Relaxed point defects in BiIn4Te3 (I4/mmm)

Each is one defect in a periodic cell, named by the atoms that it adds and removes. Nearby atoms may have rearranged, and its site needn't be the most stable one. Unless it was free, the lattice is the bulk crystal's, which may come from another functional.

One interstitial Se atom (Bi8In32SeTe24), relaxed in r2SCAN+rVV10 with the lattice free:
65
Lattice="-0.0581 12.5207 -0.055 -6.2345 6.2343 12.391 -0.0064 24.9314 24.7818" pbc="T T T"
Te -0.094 18.679 6.117
In -0.021 9.277 6.212
In -3.149 12.452 6.223
In -0.044 15.557 6.223
In -3.177 9.301 9.275
Te -3.157 12.436 9.295
In -3.141 15.551 9.259
Te -3.214 18.702 9.28
Te -0.121 21.824 9.255
Bi -0.04 18.705 12.321
Te -3.21 21.731 12.336
In -3.151 12.408 12.383
Bi -0.014 12.421 12.356
In -6.235 15.471 12.373
Te -3.068 15.476 12.366
In -3.063 18.644 12.374
In -6.085 9.54 12.569
Se -5.661 18.069 13.004
Te -6.28 21.703 15.447
Te -3.172 24.897 15.384
In -6.24 12.403 15.467
Te -6.245 15.483 15.528
In -3.134 15.542 15.455
Te -3.075 18.653 15.527
In -3.136 21.775 15.457
In -6.228 18.637 15.687
Te -0.075 24.945 18.426
In -0.021 21.771 18.528
In -3.203 24.924 18.481
Bi -3.184 28.055 18.491
In -0.053 28.074 18.48
In -3.103 18.663 18.603
Bi -3.148 21.798 18.557
Te -6.245 18.653 18.702
Te -3.28 24.929 21.478
Te -0.057 28.152 21.478
In -6.247 24.929 21.613
In -3.186 28.058 21.624
In -0.057 31.12 21.612
Te -3.187 31.227 21.645
In -6.243 18.653 21.693
Te -6.261 21.8 21.686
In -3.126 21.821 21.665
Te -0.065 34.322 21.671
Bi -0.87 25.74 23.853
In -6.258 28.06 24.722
Te -3.277 28.148 24.746
In -3.191 31.129 24.721
Bi -0.069 31.144 24.712
Te -3.095 34.314 24.727
In -6.235 21.793 24.774
In -3.367 24.726 24.959
Te -6.262 28.027 27.813
In -3.126 27.997 27.847
In -6.267 31.138 27.754
Te -3.156 31.133 27.813
In -3.139 34.242 27.848
Te -6.26 34.278 27.775
Te -3.067 37.385 27.837
In -6.229 24.883 27.858
In -3.134 31.125 30.919
Bi -3.162 34.253 30.948
Te -6.278 37.434 30.899
Bi -3.185 40.518 30.918
In -6.068 30.943 33.695
